Relaxed structures: P4/mmm MnIr(110) on Fm-3m Cu(110)

2 cells of MnIr(110) on 3 of Cu(110), with [001] along [001]; the film is strained by −0.8% and −1.9% in the plane and +1.5% along its normal. The learned potential PET-MAD placed the film on the substrate, for up to three pairs of terminations. DFT then relaxed up to 6 Å on each side of the interface, with the rest of the substrate held and the rest of the film rigid, and the same atoms of each slab alone.

The strained slab of P4/mmm MnIr(110) alone (12 Ir and 12 Mn atoms), relaxed in r2SCAN+rVV10:
24
Lattice="0 3.5694 0 -7.5718 0 0 0 0 23.04" pbc="T T F"
Mn -6.31 1.766 6.579
Mn -2.524 1.766 6.579
Ir -4.417 3.551 6.706
Ir -0.631 3.551 6.706
Mn -4.417 1.766 8.611
Mn -0.631 1.766 8.611
Ir -6.31 3.551 8.598
Ir -2.524 3.551 8.598
Mn -6.31 1.766 10.547
Mn -2.524 1.766 10.547
Ir -4.417 3.551 10.56
Ir -0.631 3.551 10.56
Mn -4.417 1.766 12.499
Mn -0.631 1.766 12.499
Ir -6.31 3.551 12.499
Ir -2.524 3.551 12.499
Mn -6.31 1.766 14.456
Mn -2.524 1.766 14.456
Ir -4.417 3.551 14.456
Ir -0.631 3.551 14.456
Mn -4.417 1.766 16.414
Mn -0.631 1.766 16.414
Ir -6.31 3.551 16.414
Ir -2.524 3.551 16.414
